Relaxed structures from a DFT study of Pt on Mo's site in free-standing monolayer 2H-MoS2

They can include metastable forms and reference structures, such as a clean host or a free molecule. Learned potentials proposed many of the starting structures, and made any amorphous part.

A slab (Mo35PtS72, charge +2), relaxed in HSE06:
108
Lattice="18.902 0 0 -9.451 16.3696 0 0 0 19" pbc="T T F"
S 7.594 15.298 7.745
S 6.224 12.653 7.93
S 4.617 15.432 7.93
S 6.302 1.828 8.042
S 9.446 1.824 8.007
S 12.594 1.828 7.976
S 15.785 1.833 7.958
S 4.735 4.543 8.042
S 7.879 4.548 8.014
S -1.554 4.567 8.031
S 11.027 4.552 7.994
S 14.183 4.553 7.989
S -3.148 7.276 8.009
S 0.004 7.273 8.026
S 3.151 7.267 8.024
S 6.303 7.268 8.007
S 9.456 7.273 7.993
S 12.604 7.277 7.994
S -4.724 10.006 8.009
S -1.582 10 8.014
S 1.56 9.989 8.008
S 4.706 9.977 7.99
S 7.881 9.993 7.976
S 11.034 10.006 7.989
S -6.273 12.74 8.032
S -3.151 12.736 8.026
S -0.021 12.726 8.008
S 3.1 12.702 7.971
S 9.48 12.754 7.959
S -1.582 15.465 8.024
S 1.542 15.456 7.991
S 0.012 1.823 8.134
S 3.157 1.823 8.102
S 1.593 4.55 8.056
S -7.868 15.47 8.136
S -4.714 15.473 8.057
Mo 7.801 13.625 9.405
Mo 6.249 16.312 9.403
Mo 12.578 0.001 9.523
Mo 11.033 2.732 9.542
Mo 14.183 2.719 9.52
Mo 9.46 5.462 9.55
Mo 12.606 5.456 9.542
Mo 7.883 8.188 9.542
Mo 11.028 8.188 9.542
Mo 3.139 10.904 9.543
Mo 6.29 10.892 9.523
Mo 9.447 10.923 9.52
Mo 1.562 13.635 9.543
Mo 4.685 13.618 9.491
Mo 6.321 0.008 9.593
Mo 9.452 0.005 9.559
Mo 4.751 2.743 9.613
Mo 7.891 2.737 9.572
Mo -1.565 2.77 9.588
Mo 0.011 5.472 9.591
Mo 3.168 5.469 9.593
Mo 6.316 5.465 9.572
Mo 15.747 5.456 9.558
Mo -1.579 8.184 9.566
Mo 1.576 8.185 9.571
Mo 4.731 8.183 9.558
Mo 14.172 8.182 9.552
Mo -3.152 10.91 9.567
Mo -0.007 10.909 9.561
Mo 12.599 10.909 9.559
Mo -7.835 13.63 9.589
Mo -4.707 13.642 9.592
Mo -1.574 13.641 9.571
Mo 1.596 2.789 9.657
Mo -6.238 16.357 9.658
Pt 0.326 0.189 9.835
S 7.859 15.45 10.919
S 15.751 1.752 11.042
S 6.285 12.736 11.026
S 9.393 12.764 11.044
S 4.723 15.445 11.026
S 6.341 1.832 11.144
S 9.475 1.826 11.108
S 12.614 1.817 11.079
S 11.036 4.549 11.094
S 14.17 4.525 11.089
S -1.594 4.583 11.131
S 4.757 4.575 11.143
S 7.9 4.561 11.115
S -3.163 7.276 11.107
S -0.003 7.297 11.128
S 3.165 7.299 11.125
S 6.319 7.292 11.108
S 9.458 7.283 11.094
S 12.595 7.272 11.095
S -4.731 9.992 11.108
S -1.578 10.002 11.115
S 1.576 10.01 11.109
S 4.727 10.009 11.093
S 7.881 10.015 11.079
S 11.004 10.008 11.09
S -6.28 12.697 11.132
S -3.133 12.718 11.129
S 0.006 12.729 11.11
S 3.146 12.729 11.081
S -1.547 15.46 11.126
S 1.581 15.458 11.094
S 3.201 1.849 11.19
S 1.6 4.619 11.17
S -4.65 15.445 11.171
S 0.001 1.992 11.255
S -7.727 15.375 11.255

A slab (Mo35PtS72, charge +2, net moment 2 μB), relaxed in HSE06:
108
Lattice="18.902 0 0 -9.451 16.3696 0 0 0 19" pbc="T T F"
S 7.722 15.421 7.84
S 9.438 1.825 7.945
S 12.568 1.832 7.933
S 15.706 1.857 7.926
S -1.583 4.562 7.942
S 7.87 4.551 7.948
S 11.011 4.559 7.942
S 14.155 4.57 7.94
S -3.154 7.276 7.947
S 3.151 7.261 7.95
S 6.301 7.273 7.942
S 9.447 7.281 7.942
S 12.593 7.284 7.943
S -1.569 9.993 7.949
S 1.576 9.992 7.943
S 4.726 9.996 7.938
S 7.885 10.007 7.936
S 11.029 10.008 7.943
S 0.003 12.724 7.946
S 3.138 12.722 7.933
S 6.279 12.722 7.913
S 9.468 12.756 7.946
S 1.559 15.46 7.937
S 4.664 15.452 7.898
S -0.05 1.763 8.025
S 3.154 1.801 7.991
S 6.303 1.821 7.96
S 1.57 4.526 7.959
S 4.727 4.537 7.958
S 0.002 7.264 7.953
S -4.717 9.996 7.95
S -6.257 12.711 7.964
S -3.129 12.72 7.955
S -7.767 15.412 7.992
S -4.675 15.447 7.968
S -1.564 15.457 7.954
Mo 15.659 0.021 9.438
Mo 6.33 0.001 9.515
Mo 9.455 0.004 9.497
Mo 12.581 0.005 9.481
Mo 1.566 2.74 9.53
Mo 4.736 2.727 9.519
Mo 7.875 2.734 9.503
Mo 11.009 2.738 9.491
Mo 14.138 2.747 9.484
Mo 17.257 2.773 9.505
Mo -0.003 5.445 9.505
Mo 3.15 5.445 9.505
Mo 6.3 5.461 9.499
Mo 9.443 5.466 9.494
Mo 12.585 5.469 9.493
Mo 15.739 5.462 9.498
Mo -1.575 8.176 9.499
Mo 1.579 8.177 9.497
Mo 4.73 8.182 9.492
Mo 7.874 8.192 9.49
Mo 11.02 8.193 9.494
Mo 14.173 8.181 9.497
Mo -6.293 10.897 9.503
Mo -3.139 10.902 9.503
Mo 0.007 10.904 9.496
Mo 3.153 10.908 9.487
Mo 6.305 10.919 9.479
Mo 9.455 10.924 9.489
Mo -7.814 13.62 9.521
Mo -4.685 13.625 9.518
Mo -1.56 13.634 9.504
Mo 1.576 13.64 9.489
Mo 4.716 13.644 9.47
Mo 7.838 13.648 9.454
Pt 0.34 0.017 9.636
Mo -6.217 16.33 9.551
S 7.885 15.511 10.915
S 9.45 1.825 11.048
S 12.576 1.826 11.036
S 15.696 1.823 11.025
S 7.876 4.557 11.049
S 11.014 4.556 11.043
S 14.152 4.559 11.043
S -3.157 7.276 11.048
S 0.002 7.271 11.048
S 3.156 7.273 11.045
S 6.304 7.283 11.045
S 9.444 7.284 11.043
S 12.59 7.281 11.046
S -1.564 9.992 11.049
S 1.585 9.998 11.043
S 4.733 10.007 11.034
S 7.878 10.014 11.035
S 11.017 10.005 11.047
S 0.016 12.723 11.047
S 3.154 12.73 11.031
S 6.293 12.745 11.021
S 9.431 12.753 11.03
S 1.577 15.46 11.041
S 4.705 15.459 11.029
S -0.033 1.849 11.071
S 3.168 1.825 11.077
S 6.318 1.826 11.064
S -1.594 4.566 11.065
S 1.575 4.555 11.066
S 4.733 4.554 11.057
S -4.717 9.988 11.051
S -6.256 12.69 11.065
S -3.117 12.71 11.062
S -4.64 15.435 11.087
S -1.546 15.455 11.056
S -7.692 15.355 11.16

A slab (Mo35PtS72, charge +2), relaxed in HSE06:
108
Lattice="18.902 0 0 -9.451 16.3696 0 0 0 19" pbc="T T F"
S 7.714 15.417 7.834
S 9.437 1.826 7.945
S 12.566 1.834 7.931
S 15.706 1.861 7.925
S -1.583 4.563 7.944
S 7.87 4.552 7.949
S 11.01 4.561 7.942
S 14.154 4.572 7.94
S -3.155 7.277 7.948
S 3.151 7.262 7.95
S 6.301 7.274 7.942
S 9.447 7.282 7.942
S 12.592 7.286 7.943
S -1.57 9.993 7.95
S 1.575 9.992 7.943
S 4.725 9.996 7.937
S 7.885 10.009 7.936
S 11.028 10.009 7.944
S 0.001 12.724 7.945
S 3.135 12.722 7.93
S 6.277 12.721 7.909
S 9.469 12.758 7.945
S 1.555 15.46 7.935
S 4.657 15.453 7.892
S -0.053 1.76 8.03
S 3.155 1.802 7.995
S 6.302 1.822 7.962
S 1.57 4.526 7.96
S 4.726 4.537 7.959
S 0.001 7.264 7.954
S -4.718 9.997 7.951
S -6.257 12.713 7.966
S -3.13 12.72 7.956
S -7.764 15.415 7.997
S -4.674 15.447 7.97
S -1.565 15.458 7.954
Mo 15.652 0.02 9.432
Mo 7.836 13.649 9.449
Mo 6.331 0.002 9.516
Mo 9.454 0.005 9.497
Mo 12.578 0.006 9.478
Mo 1.566 2.742 9.532
Mo 4.736 2.728 9.521
Mo 7.875 2.736 9.503
Mo 11.008 2.74 9.49
Mo 14.136 2.748 9.482
Mo 17.256 2.776 9.506
Mo -0.003 5.446 9.507
Mo 3.15 5.446 9.505
Mo 6.3 5.462 9.5
Mo 9.443 5.467 9.494
Mo 12.584 5.471 9.493
Mo 15.738 5.462 9.499
Mo -1.576 8.177 9.5
Mo 1.578 8.177 9.497
Mo 4.729 8.183 9.492
Mo 7.874 8.193 9.489
Mo 11.019 8.194 9.494
Mo 14.172 8.182 9.498
Mo -6.293 10.899 9.504
Mo -3.139 10.902 9.503
Mo 0.007 10.905 9.496
Mo 3.152 10.908 9.485
Mo 6.304 10.92 9.478
Mo 9.454 10.926 9.489
Mo -7.814 13.622 9.524
Mo -4.684 13.626 9.52
Mo -1.56 13.635 9.504
Mo 1.574 13.641 9.487
Mo 4.714 13.645 9.467
Pt 0.351 0.026 9.643
Mo -6.214 16.331 9.556
S 7.887 15.52 10.899
S 9.45 1.826 11.048
S 12.574 1.826 11.035
S 15.695 1.823 11.023
S 7.876 4.559 11.049
S 11.013 4.558 11.043
S 14.15 4.559 11.042
S -3.157 7.276 11.049
S 0.002 7.272 11.049
S 3.156 7.275 11.046
S 6.303 7.285 11.045
S 9.443 7.285 11.043
S 12.589 7.282 11.046
S -1.564 9.993 11.05
S 1.584 9.999 11.043
S 4.733 10.009 11.033
S 7.877 10.016 11.034
S 11.016 10.007 11.047
S 0.016 12.724 11.047
S 3.153 12.731 11.029
S 6.292 12.748 11.018
S 9.429 12.756 11.03
S 1.576 15.46 11.039
S 4.703 15.459 11.025
S 3.17 1.827 11.08
S 6.319 1.827 11.065
S -0.031 1.855 11.077
S -1.595 4.567 11.067
S 1.576 4.557 11.068
S 4.733 4.556 11.058
S -4.717 9.989 11.052
S -6.257 12.691 11.067
S -3.116 12.711 11.063
S -4.636 15.435 11.09
S -1.545 15.456 11.057
S -7.687 15.354 11.166

A slab (Mo35PtS72, charge +1, net moment 3 μB), relaxed in HSE06:
108
Lattice="18.902 0 0 -9.451 16.3696 0 0 0 19" pbc="T T F"
S 9.444 1.82 7.947
S 12.586 1.823 7.946
S 7.871 4.544 7.949
S 11.018 4.547 7.948
S -1.588 4.598 7.941
S 1.577 4.58 7.948
S 14.164 4.56 7.948
S -3.155 7.289 7.947
S 3.153 7.282 7.95
S 6.298 7.269 7.947
S 9.447 7.268 7.948
S 12.597 7.273 7.947
S -4.716 9.993 7.947
S -1.57 10.007 7.948
S 1.578 10.008 7.947
S 4.725 10 7.946
S 7.873 9.988 7.945
S 11.031 9.986 7.948
S -6.263 12.695 7.941
S 0.004 12.732 7.947
S 3.148 12.73 7.946
S 6.286 12.719 7.93
S -4.697 15.445 7.949
S 1.572 15.461 7.946
S 4.706 15.454 7.93
S 3.142 1.814 7.971
S 6.297 1.819 7.952
S 15.731 1.837 7.951
S -0.037 1.904 7.966
S 4.724 4.544 7.952
S 0.001 7.292 7.95
S -3.136 12.725 7.951
S 9.457 12.704 7.951
S -7.823 15.386 7.967
S 7.852 15.447 7.953
S -1.568 15.459 7.95
Mo 9.453 0.002 9.497
Mo 12.595 0.001 9.494
Mo 15.697 0.008 9.483
Pt 0.357 0.208 9.537
Mo 4.726 2.729 9.504
Mo 7.872 2.726 9.499
Mo 11.016 2.729 9.496
Mo 14.155 2.741 9.496
Mo 1.56 2.794 9.511
Mo 17.268 2.813 9.505
Mo -3.164 5.479 9.5
Mo -0.002 5.482 9.503
Mo 3.154 5.467 9.502
Mo 6.297 5.454 9.499
Mo 9.445 5.453 9.497
Mo 12.592 5.459 9.497
Mo -1.577 8.193 9.499
Mo 1.578 8.194 9.499
Mo 4.728 8.185 9.497
Mo 7.871 8.175 9.496
Mo 11.024 8.175 9.497
Mo 14.174 8.183 9.498
Mo -6.288 10.89 9.5
Mo -3.144 10.907 9.5
Mo 0.005 10.916 9.498
Mo 3.153 10.913 9.495
Mo 6.298 10.907 9.493
Mo 9.451 10.888 9.496
Mo 11.07 13.548 9.506
Mo -4.705 13.627 9.504
Mo -1.566 13.639 9.499
Mo 1.576 13.643 9.495
Mo 4.726 13.641 9.49
Mo 7.856 13.59 9.483
Mo -6.251 16.324 9.511
Mo -3.14 16.367 9.502
S 3.149 1.818 11.047
S 9.447 1.819 11.048
S 12.587 1.821 11.045
S 15.726 1.826 11.039
S 7.873 4.545 11.047
S 11.018 4.547 11.046
S 14.162 4.557 11.047
S 3.155 7.286 11.048
S 6.299 7.272 11.048
S 9.446 7.268 11.046
S 12.596 7.272 11.048
S -1.569 10.007 11.049
S 1.58 10.01 11.048
S 4.727 10.004 11.045
S 7.871 9.99 11.044
S 11.028 9.985 11.047
S 0.008 12.733 11.048
S 3.152 12.733 11.041
S 6.292 12.727 11.048
S 9.444 12.705 11.039
S -1.564 15.459 11.049
S 1.576 15.461 11.045
S 4.717 15.455 11.049
S 7.892 15.469 10.981
S 6.302 1.82 11.051
S -0.035 1.93 11.07
S 4.727 4.548 11.051
S -1.592 4.603 11.065
S 1.58 4.59 11.061
S -3.156 7.289 11.051
S 0.001 7.296 11.051
S -4.716 9.991 11.051
S -6.262 12.689 11.066
S -3.132 12.722 11.051
S -7.799 15.375 11.07
S -4.687 15.442 11.062

A slab (Mo35PtS72, charge +1, net moment 1 μB), relaxed in HSE06:
108
Lattice="18.902 0 0 -9.451 16.3696 0 0 0 19" pbc="T T F"
S 7.621 15.349 7.735
S 12.568 1.833 7.94
S 15.733 1.862 7.923
S 7.88 10.011 7.947
S 3.107 12.707 7.937
S 6.235 12.679 7.9
S 9.489 12.78 7.94
S 4.617 15.445 7.889
S 6.297 1.825 8.012
S 9.434 1.826 7.973
S 1.576 4.52 8.02
S 4.724 4.535 8.01
S -1.569 4.559 7.982
S 7.867 4.553 7.982
S 11.012 4.562 7.96
S 14.164 4.572 7.955
S -3.151 7.278 7.971
S 0.001 7.259 7.991
S 3.146 7.257 7.989
S 6.297 7.273 7.974
S 9.447 7.286 7.961
S 12.594 7.29 7.96
S -4.718 10.004 7.974
S -1.575 9.993 7.978
S 1.563 9.984 7.971
S 4.708 9.983 7.957
S 11.03 10.02 7.959
S -6.256 12.733 8.006
S -3.135 12.726 7.992
S -0.013 12.72 7.972
S -4.679 15.459 8.027
S -1.571 15.459 7.99
S 1.539 15.455 7.953
S -0.034 1.732 8.135
S 3.153 1.804 8.076
S -7.78 15.442 8.091
Mo 7.805 13.668 9.373
Mo 6.213 16.364 9.377
Mo 9.454 0.003 9.524
Mo 12.565 0.003 9.486
Mo 7.881 2.739 9.539
Mo 11.015 2.74 9.507
Mo 14.146 2.738 9.485
Mo 17.264 2.776 9.549
Mo 6.305 5.468 9.537
Mo 9.448 5.471 9.516
Mo 12.589 5.47 9.507
Mo 15.74 5.464 9.521
Mo -1.579 8.178 9.529
Mo 1.574 8.178 9.533
Mo 4.724 8.184 9.523
Mo 7.876 8.2 9.509
Mo 11.02 8.201 9.509
Mo 14.172 8.184 9.517
Mo -6.294 10.904 9.526
Mo -3.142 10.903 9.532
Mo -0.001 10.903 9.525
Mo 3.14 10.905 9.507
Mo 6.29 10.907 9.489
Mo 9.446 10.941 9.491
Mo -1.562 13.634 9.538
Mo 1.565 13.635 9.507
Mo 4.689 13.631 9.455
Mo 6.34 0.003 9.563
Mo 4.745 2.735 9.581
Mo 1.572 2.761 9.616
Mo -0.001 5.452 9.553
Mo 3.153 5.455 9.556
Mo -7.808 13.634 9.569
Mo -4.68 13.63 9.564
Mo -6.195 16.332 9.636
Pt 0.455 0.115 9.798
S 7.892 15.513 10.854
S 12.587 1.821 11.043
S 15.698 1.779 11.013
S 7.876 10.031 11.045
S 3.152 12.733 11.043
S 6.293 12.761 10.99
S 9.393 12.789 11.011
S 4.714 15.456 10.997
S 6.338 1.831 11.111
S 9.465 1.828 11.073
S 14.153 4.545 11.052
S -1.607 4.574 11.102
S 1.581 4.588 11.129
S 4.744 4.571 11.106
S 7.889 4.566 11.08
S 11.022 4.559 11.059
S -3.165 7.276 11.071
S -0.005 7.281 11.086
S 3.157 7.289 11.086
S 6.311 7.298 11.072
S 9.449 7.294 11.06
S 12.588 7.283 11.06
S -4.723 9.988 11.074
S -1.57 9.992 11.079
S 1.579 10.003 11.072
S 4.726 10.015 11.056
S 11.002 10.02 11.057
S -6.256 12.681 11.101
S -3.113 12.705 11.099
S 0.016 12.722 11.074
S -4.608 15.43 11.147
S -1.532 15.453 11.094
S 1.58 15.456 11.059
S 3.191 1.84 11.154
S -0.033 1.918 11.184
S -7.642 15.33 11.265

A slab (Mo35PtS72, net moment 2 μB), relaxed in HSE06:
108
Lattice="18.902 0 0 -9.451 16.3696 0 0 0 19" pbc="T T F"
S 7.675 15.344 7.759
S 3.115 12.711 7.945
S 6.247 12.673 7.904
S 4.648 15.442 7.904
S 6.285 1.819 8.023
S 9.437 1.82 7.983
S 12.587 1.826 7.955
S 15.765 1.856 7.95
S 4.718 4.533 8.022
S 7.867 4.541 7.992
S 11.02 4.549 7.972
S -1.565 4.592 7.998
S 1.578 4.555 8.036
S 14.177 4.563 7.971
S -3.147 7.288 7.982
S 0.003 7.281 8.002
S 3.147 7.27 7.998
S 6.295 7.262 7.983
S 9.45 7.268 7.972
S 12.602 7.276 7.972
S -4.713 10 7.982
S -1.574 10.004 7.986
S 1.565 9.995 7.979
S 4.709 9.983 7.963
S 7.875 9.987 7.955
S 11.041 9.995 7.971
S -6.257 12.718 7.999
S -3.144 12.732 8.003
S -0.012 12.727 7.979
S 9.491 12.724 7.951
S -4.717 15.458 8.037
S -1.581 15.46 7.998
S 1.549 15.456 7.963
S -0.028 1.824 8.15
S 3.131 1.807 8.096
S -7.885 15.434 8.15
Mo 7.832 13.609 9.391
Mo 6.251 16.347 9.39
Mo 9.453 -0.001 9.531
Mo 7.879 2.729 9.547
Mo 11.022 2.729 9.517
Mo 14.164 2.73 9.502
Mo -3.159 5.481 9.535
Mo 6.303 5.458 9.547
Mo 9.451 5.456 9.525
Mo 12.598 5.458 9.519
Mo -4.726 8.184 9.527
Mo -1.577 8.195 9.54
Mo 1.577 8.196 9.543
Mo 4.726 8.187 9.531
Mo 7.875 8.181 9.517
Mo 11.026 8.18 9.519
Mo -6.284 10.893 9.536
Mo -3.142 10.906 9.54
Mo 0.001 10.913 9.532
Mo 3.144 10.909 9.513
Mo 6.287 10.897 9.496
Mo 9.447 10.901 9.502
Mo -1.565 13.637 9.544
Mo 1.569 13.637 9.514
Mo 4.702 13.628 9.463
Mo 3.13 16.365 9.496
Mo 4.735 2.733 9.593
Mo -1.627 2.825 9.579
Mo 1.571 2.812 9.644
Mo 0.002 5.487 9.571
Mo 3.157 5.476 9.569
Mo -7.818 13.548 9.58
Mo -4.698 13.627 9.572
Mo -6.23 16.323 9.645
Mo -3.13 16.366 9.57
Pt 0.453 0.262 9.824
S 7.947 15.501 10.852
S 15.723 1.764 11.026
S 3.158 12.736 11.048
S 6.299 12.749 11.002
S 9.39 12.734 11.026
S 4.74 15.45 11.002
S 6.328 1.822 11.117
S 9.466 1.819 11.08
S 12.6 1.812 11.053
S 11.028 4.546 11.068
S 14.164 4.54 11.065
S -1.608 4.621 11.126
S 4.742 4.569 11.117
S 7.888 4.554 11.087
S -3.162 7.292 11.084
S -0.002 7.312 11.102
S 3.161 7.307 11.098
S 6.309 7.288 11.08
S 9.451 7.277 11.068
S 12.595 7.272 11.069
S -4.717 9.985 11.084
S -1.568 10.007 11.088
S 1.582 10.018 11.08
S 4.727 10.016 11.064
S 7.869 10.006 11.053
S 11.013 9.996 11.065
S -6.253 12.666 11.127
S -3.12 12.711 11.102
S 0.016 12.73 11.081
S -1.542 15.453 11.098
S 1.586 15.455 11.065
S 3.181 1.837 11.164
S -0.036 2.021 11.241
S 1.59 4.635 11.152
S -7.72 15.328 11.241
S -4.642 15.428 11.152

A slab (Mo35PtS72), relaxed in HSE06:
108
Lattice="18.902 0 0 -9.451 16.3696 0 0 0 19" pbc="T T F"
S 7.708 15.299 7.738
S 12.622 1.814 7.927
S 15.832 1.828 7.925
S 11.04 4.532 7.94
S 14.202 4.537 7.939
S 9.462 7.247 7.936
S 6.298 7.253 7.949
S 12.617 7.257 7.938
S -4.723 10.006 7.946
S 1.561 10.009 7.947
S 4.706 9.98 7.926
S 7.867 9.954 7.917
S 11.05 9.968 7.933
S 6.257 12.649 7.867
S -0.021 12.738 7.947
S 3.119 12.713 7.915
S 9.48 12.65 7.892
S 4.671 15.429 7.88
S 1.559 15.457 7.936
S 6.286 1.822 7.987
S 9.453 1.813 7.951
S 4.728 4.542 7.988
S 7.879 4.532 7.959
S -1.549 4.602 7.984
S 1.602 4.612 8.003
S -3.143 7.29 7.95
S 0.005 7.306 7.967
S 3.154 7.291 7.964
S -1.584 10.018 7.953
S -6.305 12.732 7.956
S -3.172 12.746 7.968
S -4.764 15.474 7.994
S -1.596 15.466 7.965
S 3.13 1.832 8.056
S 0.043 1.964 8.06
S -8.031 15.485 8.138
Mo 6.322 16.283 9.35
Mo 7.873 13.536 9.368
Mo 4.714 13.615 9.432
Mo 6.293 0.001 9.53
Mo 7.889 2.721 9.513
Mo 11.047 2.715 9.486
Mo 14.21 2.705 9.471
Mo -1.542 2.81 9.55
Mo 9.466 5.439 9.492
Mo 12.62 5.438 9.486
Mo -3.151 5.478 9.503
Mo 0.016 5.523 9.542
Mo 3.177 5.503 9.539
Mo 6.313 5.452 9.514
Mo -4.724 8.185 9.493
Mo -1.578 8.208 9.508
Mo 1.578 8.212 9.513
Mo 4.731 8.191 9.498
Mo 7.881 8.158 9.482
Mo 11.038 8.157 9.483
Mo -6.295 10.901 9.496
Mo -3.159 10.918 9.504
Mo -0.008 10.925 9.499
Mo 3.144 10.912 9.481
Mo 6.283 10.878 9.46
Mo 9.446 10.858 9.461
Mo 10.987 13.53 9.516
Mo -4.743 13.646 9.527
Mo -1.584 13.646 9.508
Mo 1.569 13.638 9.482
Mo 0.002 16.367 9.498
Mo 3.154 16.36 9.468
Mo 4.739 2.742 9.557
Mo 1.597 2.871 9.616
Mo -6.29 16.344 9.588
Pt 0.349 0.409 9.77
S 7.994 15.446 10.804
S 15.793 1.738 10.988
S 9.479 1.812 11.047
S 12.636 1.801 11.023
S 11.047 4.53 11.036
S 14.188 4.516 11.033
S 6.315 7.28 11.046
S 9.462 7.259 11.033
S 12.608 7.256 11.036
S -4.731 9.996 11.047
S 1.577 10.033 11.049
S 4.726 10.014 11.035
S 7.866 9.976 11.016
S 11.022 9.972 11.026
S 0.003 12.741 11.046
S 3.162 12.737 11.017
S 6.306 12.717 10.975
S 9.392 12.66 11.004
S 4.771 15.438 10.966
S 1.593 15.455 11.031
S 3.184 1.842 11.126
S 6.328 1.82 11.08
S 7.9 4.543 11.054
S -1.594 4.631 11.077
S 4.754 4.574 11.086
S 1.613 4.692 11.126
S -3.16 7.295 11.05
S -0.002 7.339 11.076
S 3.169 7.329 11.069
S -1.581 10.024 11.054
S -6.316 12.697 11.074
S -3.156 12.731 11.058
S -7.849 15.388 11.144
S -4.703 15.445 11.101
S -1.564 15.46 11.059
S 0.01 2.141 11.262

A slab (Mo35PtS72), relaxed in HSE06:
108
Lattice="18.902 0 0 -9.451 16.3696 0 0 0 19" pbc="T T F"
S 7.679 15.346 7.762
S 15.761 1.858 7.945
S 3.113 12.711 7.944
S 6.245 12.672 7.902
S 9.49 12.721 7.945
S 4.646 15.442 7.902
S 6.287 1.819 8.021
S 9.437 1.819 7.982
S 12.583 1.823 7.953
S 4.719 4.535 8.02
S 7.867 4.542 7.991
S 11.019 4.549 7.971
S -1.566 4.585 7.997
S 1.581 4.56 8.031
S 14.174 4.561 7.969
S -3.149 7.285 7.98
S 0.002 7.28 8
S 3.147 7.272 7.996
S 6.294 7.263 7.982
S 9.449 7.268 7.971
S 12.601 7.275 7.97
S -4.716 10 7.98
S -1.577 10.003 7.985
S 1.563 9.995 7.978
S 4.707 9.983 7.962
S 7.871 9.985 7.952
S 11.038 9.995 7.969
S -6.263 12.721 7.998
S -3.145 12.731 8.001
S -0.014 12.726 7.978
S -4.711 15.458 8.032
S -1.58 15.458 7.997
S 1.548 15.454 7.962
S -0.017 1.832 8.137
S 3.135 1.81 8.092
S -7.874 15.439 8.138
Mo 7.834 13.613 9.388
Mo 6.255 16.347 9.387
Mo 7.88 2.729 9.546
Mo 11.022 2.728 9.516
Mo 14.161 2.727 9.499
Mo -3.159 5.476 9.533
Mo 6.303 5.459 9.546
Mo 9.45 5.456 9.525
Mo 12.597 5.458 9.517
Mo -1.579 8.193 9.538
Mo 1.575 8.195 9.542
Mo 4.725 8.187 9.53
Mo 7.874 8.181 9.516
Mo 11.025 8.18 9.517
Mo 14.174 8.183 9.526
Mo -6.288 10.895 9.533
Mo -3.145 10.905 9.539
Mo -0.002 10.912 9.531
Mo 3.142 10.909 9.513
Mo 6.286 10.896 9.494
Mo 9.442 10.9 9.498
Mo -1.567 13.636 9.543
Mo 1.568 13.636 9.513
Mo 4.701 13.627 9.462
Mo 0.002 16.368 9.53
Mo 3.128 16.365 9.495
Mo 4.737 2.735 9.59
Mo 1.573 2.818 9.638
Mo 17.271 2.811 9.57
Mo 0.002 5.485 9.568
Mo 3.158 5.478 9.567
Mo -4.7 13.629 9.568
Mo 11.07 13.552 9.571
Mo -6.224 16.323 9.639
Mo -3.128 16.365 9.568
Pt 0.473 0.274 9.81
S 7.961 15.509 10.832
S 15.723 1.768 11.024
S 3.158 12.736 11.048
S 6.3 12.749 11
S 9.393 12.732 11.025
S 4.74 15.451 11
S 6.329 1.822 11.115
S 9.466 1.819 11.079
S 12.599 1.81 11.052
S 11.027 4.545 11.067
S 14.162 4.537 11.062
S -1.607 4.608 11.118
S 1.59 4.637 11.149
S 4.743 4.57 11.115
S 7.888 4.554 11.086
S -3.163 7.287 11.082
S -0.004 7.308 11.1
S 3.16 7.307 11.097
S 6.308 7.288 11.079
S 9.45 7.277 11.067
S 12.594 7.271 11.068
S -4.722 9.986 11.082
S -1.571 10.005 11.087
S 1.58 10.017 11.08
S 4.726 10.016 11.064
S 7.867 10.006 11.052
S 11.01 9.996 11.062
S -6.263 12.673 11.119
S -3.124 12.711 11.1
S 0.014 12.728 11.08
S -4.64 15.428 11.15
S -1.542 15.452 11.097
S 1.586 15.454 11.064
S 3.183 1.838 11.159
S -0.029 2.021 11.238
S -7.716 15.334 11.237
